Relaxed point defects in NVTi3C3 (I4132)

Each is one defect in a periodic cell, named by the atoms that it adds and removes. Nearby atoms may have rearranged, and its site needn't be the most stable one. Unless it was free, the lattice is the bulk crystal's, which may come from another functional.

Cu in place of one Ti atom (C24CuN8Ti23V8), relaxed in r2SCAN:
64
Lattice="0 0 -8.5115 0 8.5115 0 8.5115 8.5115 -8.5115" pbc="T T T"
N 7.452 11.695 -15.958
Ti 7.457 9.558 -15.949
Ti 7.456 7.477 -13.836
V 5.32 9.579 -13.828
C 7.403 9.565 -13.821
Ti 7.474 11.666 -13.822
N 7.442 13.821 -13.832
Ti 5.334 7.468 -11.717
C 7.454 7.464 -11.695
C 5.328 9.576 -11.723
V 7.485 9.568 -11.709
Ti 5.32 11.679 -11.727
C 7.469 11.682 -11.708
N 5.321 13.828 -11.707
Ti 7.465 13.831 -11.692
Ti 3.174 3.203 -9.576
V 1.064 5.328 -9.567
C 3.179 5.319 -9.563
Ti 5.32 5.336 -9.559
Ti 3.189 7.435 -9.561
C 5.334 7.448 -9.565
N 3.197 9.575 -9.586
Ti 5.332 9.557 -9.576
C 7.442 9.559 -9.596
N 5.319 11.7 -9.579
Ti 7.465 11.7 -9.59
C 7.461 13.843 -9.577
V 7.452 15.962 -9.575
N 1.062 9.562 -7.552
C 1.078 5.314 -7.472
C 7.434 7.449 -7.463
Ti 7.45 13.845 -7.46
Ti 1.077 3.183 -7.441
C 3.186 3.2 -7.431
V 3.187 5.32 -7.445
C 5.306 5.33 -7.447
C 3.205 7.432 -7.446
Ti 1.064 7.451 -7.444
V 5.32 7.46 -7.435
Ti 3.183 9.571 -7.418
C 5.319 9.561 -7.435
Ti 5.305 11.69 -7.427
C 1.095 3.235 -5.306
V 3.154 3.186 -5.328
Ti 1.074 5.311 -5.324
C 3.197 5.299 -5.337
Ti 5.308 5.319 -5.338
N 1.066 7.344 -5.333
Ti 3.182 7.458 -5.337
C 5.32 7.46 -5.334
C 3.237 9.585 -5.33
C 5.312 11.683 -5.32
Cu 1.064 1.267 -5.116
V 1.064 3.183 -3.201
C 3.17 3.187 -3.214
C 1.064 5.304 -3.17
Ti 3.174 5.305 -3.195
N 3.187 7.448 -3.2
Ti 1.051 7.454 -3.201
Ti 3.165 9.585 -3.229
C 1.033 1.078 -3.149
Ti 1.054 1.06 -1.073
C 1.064 3.213 -1.079
C 1.05 7.423 -1.069

Cu in place of one V atom (C24CuN8Ti24V7), relaxed in r2SCAN:
64
Lattice="0 0 -8.5115 0 8.5115 0 8.5115 8.5115 -8.5115" pbc="T T T"
C 7.415 7.451 -15.921
Ti 7.437 7.459 -13.831
C 7.434 9.579 -13.822
Ti 7.448 11.692 -13.82
N 7.449 13.835 -13.832
N 5.323 5.323 -11.7
N 3.191 7.449 -11.7
Ti 5.351 7.465 -11.704
C 7.444 7.481 -11.742
C 5.337 9.577 -11.719
V 7.448 9.593 -11.721
Ti 5.321 11.692 -11.718
C 7.462 11.694 -11.707
Ti 7.465 13.831 -11.673
Ti 3.181 3.203 -9.575
V 1.081 5.302 -9.575
C 3.183 5.316 -9.561
Ti 5.319 5.351 -9.558
C 1.102 7.415 -9.572
Ti 3.192 7.437 -9.565
Cu 7.448 7.448 -9.575
N 3.192 9.572 -9.577
Ti 5.343 9.552 -9.575
C 7.451 9.614 -9.608
N 5.323 11.703 -9.574
Ti 7.459 11.703 -9.586
C 7.481 13.793 -9.579
C 5.281 7.444 -9.542
N 1.061 1.061 -7.451
C 1.079 5.318 -7.465
Ti 1.065 7.43 -7.478
N 7.446 11.704 -7.451
Ti 7.448 13.855 -7.471
Ti 1.078 3.203 -7.449
C 3.193 3.204 -7.433
V 3.192 5.318 -7.446
C 5.304 5.337 -7.446
C 3.201 7.434 -7.444
V 5.302 7.448 -7.43
Ti 7.43 9.545 -7.447
Ti 3.203 9.574 -7.433
C 5.318 9.558 -7.432
Ti 5.305 11.703 -7.433
Ti 1.062 1.078 -5.308
C 1.078 3.193 -5.308
V 3.192 3.192 -5.32
Ti 1.078 5.305 -5.32
C 3.19 5.306 -5.331
Ti 5.306 5.321 -5.331
N 1.061 7.446 -5.319
Ti 3.203 7.448 -5.331
C 5.316 7.462 -5.329
C 3.204 9.59 -5.318
V 5.318 9.577 -5.32
C 5.306 11.692 -5.321
C 1.046 1.079 -3.193
V 1.066 3.192 -3.194
C 3.18 3.19 -3.206
C 1.065 5.304 -3.174
Ti 3.18 5.306 -3.19
Ti 1.04 7.448 -3.168
Ti 3.192 9.59 -3.206
Ti 1.033 1.065 -1.081
C 1.067 3.201 -1.078

Cu in place of one C atom (C23CuN8Ti24V8), relaxed in r2SCAN:
64
Lattice="0 0 -8.5115 0 8.5115 0 8.5115 8.5115 -8.5115" pbc="T T T"
N 7.449 11.702 -15.953
Ti 7.413 7.461 -13.827
V 5.323 9.552 -13.832
C 7.427 9.565 -13.815
Ti 7.401 11.683 -13.827
N 7.446 13.838 -13.825
Ti 5.317 11.685 -11.759
N 3.201 7.445 -11.706
Ti 5.338 7.46 -11.716
C 7.447 7.459 -11.691
C 5.338 9.568 -11.722
V 7.457 9.586 -11.698
C 7.475 11.681 -11.702
N 5.324 13.831 -11.699
Ti 7.486 13.809 -11.67
Ti 5.33 5.379 -9.554
Ti 3.246 7.447 -9.552
C 5.341 7.445 -9.567
C 1.061 7.46 -9.569
V 7.399 7.461 -9.57
Ti 5.337 9.514 -9.575
N 3.198 9.573 -9.57
C 7.45 9.56 -9.587
N 5.323 11.706 -9.574
Ti 7.271 11.675 -9.559
C 7.476 13.849 -9.566
C 3.172 5.322 -9.549
V 1.061 5.568 -9.533
Ti 3.376 11.69 -9.543
C 1.083 5.328 -7.462
V 3.19 5.318 -7.454
Ti 7.432 9.561 -7.453
Ti 7.462 13.85 -7.462
N 1.068 1.068 -7.448
C 3.198 3.207 -7.429
C 5.31 5.342 -7.437
C 3.221 7.435 -7.433
Ti 1.073 7.451 -7.412
V 5.325 7.452 -7.42
C 7.429 7.45 -7.448
Ti 3.215 9.584 -7.43
C 5.324 9.553 -7.422
Ti 5.31 11.707 -7.382
Ti 1.082 3.189 -7.311
C 1.075 3.189 -5.329
Ti 1.083 5.346 -5.324
C 3.201 5.31 -5.328
Ti 5.31 5.336 -5.328
N 1.068 7.444 -5.313
Ti 3.234 7.447 -5.329
C 5.324 7.457 -5.326
Ti 1.062 9.543 -5.32
C 3.218 9.58 -5.319
V 3.248 11.701 -5.33
C 5.306 11.699 -5.314
V 1.075 3.154 -3.437
C 1.053 1.082 -3.197
C 3.171 3.187 -3.206
C 1.068 5.298 -3.167
Ti 3.162 5.29 -3.166
Ti 1.053 7.456 -3.215
Ti 3.185 9.594 -3.207
Cu 1.067 3.318 -1.186
Ti 1.054 9.442 -1.057

Cu in place of one N atom (C24CuN7Ti24V8), relaxed in r2SCAN:
64
Lattice="0 0 -8.5115 0 8.5115 0 8.5115 8.5115 -8.5115" pbc="T T T"
Ti 7.442 7.472 -13.847
V 5.327 9.584 -13.787
C 7.431 9.578 -13.809
Ti 7.468 11.684 -13.82
N 7.442 13.833 -13.821
Ti 3.193 5.306 -11.7
N 3.205 7.44 -11.702
Ti 5.34 7.453 -11.703
C 7.443 7.457 -11.688
Ti 3.239 9.592 -11.718
C 5.343 9.578 -11.721
V 7.409 9.57 -11.705
Ti 5.326 11.703 -11.718
C 7.46 11.698 -11.702
N 5.324 13.834 -11.702
Ti 7.454 13.832 -11.685
Ti 3.174 3.204 -9.558
C 3.188 5.322 -9.566
Ti 5.322 5.339 -9.571
Ti 3.179 7.44 -9.552
C 5.338 7.442 -9.567
N 3.207 9.578 -9.586
Ti 5.339 9.563 -9.617
C 7.449 9.563 -9.593
N 5.323 11.715 -9.583
Ti 7.473 11.689 -9.584
C 7.459 13.848 -9.582
V 7.463 15.973 -9.562
C 1.079 5.321 -7.456
Ti 1.07 7.274 -7.453
V 5.321 7.408 -7.453
C 7.433 7.447 -7.461
Ti 7.408 13.849 -7.461
C 3.198 3.213 -7.431
Ti 1.074 3.369 -7.449
V 3.238 5.325 -7.44
C 5.304 5.342 -7.446
C 3.216 7.429 -7.446
Cu 1.067 9.577 -7.447
Ti 3.37 9.575 -7.44
C 5.322 9.567 -7.436
Ti 7.275 9.571 -7.444
Ti 5.307 11.749 -7.432
N 7.44 11.717 -7.446
C 1.083 3.197 -5.3
Ti 1.082 5.306 -5.275
C 3.204 5.307 -5.326
Ti 5.308 5.324 -5.321
N 1.068 7.438 -5.307
Ti 3.206 7.466 -5.34
C 5.324 7.458 -5.326
C 3.214 9.593 -5.316
V 3.184 11.694 -5.329
C 5.309 11.698 -5.31
Ti 1.065 1.073 -5.143
C 1.058 1.077 -3.191
V 1.074 3.237 -3.187
C 3.189 3.202 -3.205
C 1.068 5.302 -3.171
Ti 1.053 7.407 -3.174
Ti 1.061 1.069 -1.238
C 1.068 3.215 -1.083
V 1.061 5.319 -1.105
C 1.053 7.431 -1.065
